Relaxed surfaces of Cu5Na3O6Li2F2 (P21/m)

Miller indices refer to the conventional cell with roughly a = 6.0 Å, b = 2.8 Å, c = 24.3 Å, beta = 88.4°. A slab's termination, or an adsorbate's site, needn't be the most stable one. Unless it was free, the lattice is the bulk crystal's, which may come from another functional.

A (001) slab (10 Cu, 4 F, 4 Li, 6 Na and 12 O atoms, net moment 4 μB), relaxed in r2SCAN with the first 18 atoms held:
36
Lattice="2.8565 0 0 0 6.0342 0 0 0 36.0072" pbc="T T F"
O 2.142 5.219 11.831
Cu 0.714 0.506 11.891
O 2.142 1.817 11.959
Cu 2.142 5.065 13.687
Cu 2.142 1.965 13.803
O 2.142 4.829 15.5
O 2.142 2.211 15.629
Cu 0.714 3.525 15.598
Na 0.714 0.474 16.18
O 0.714 0.354 18.46
Cu 2.142 5.2 18.728
Na 2.142 2.173 18.869
O 0.714 4.018 18.983
O 2.142 2.016 21.24
Na 0.714 3.861 21.353
Cu 0.714 0.834 21.495
O 2.142 5.681 21.763
Na 2.142 5.56 24.043
F 2.142 2.019 7.427
Li 0.714 0.509 7.473
Li 0.714 3.546 7.523
F 2.142 5.036 7.456
F 0.714 0.529 9.374
Li 2.142 1.965 9.361
F 0.714 3.509 9.43
Li 2.142 5.111 9.444
Na 0.714 3.503 11.617
Cu 2.142 2.518 24.617
O 0.714 3.831 24.615
O 0.714 1.213 24.697
Cu 0.714 4.047 26.445
Cu 0.714 0.995 26.511
O 0.714 4.207 28.29
Cu 2.142 5.53 28.333
O 0.714 0.82 28.352
Na 2.142 2.521 28.738
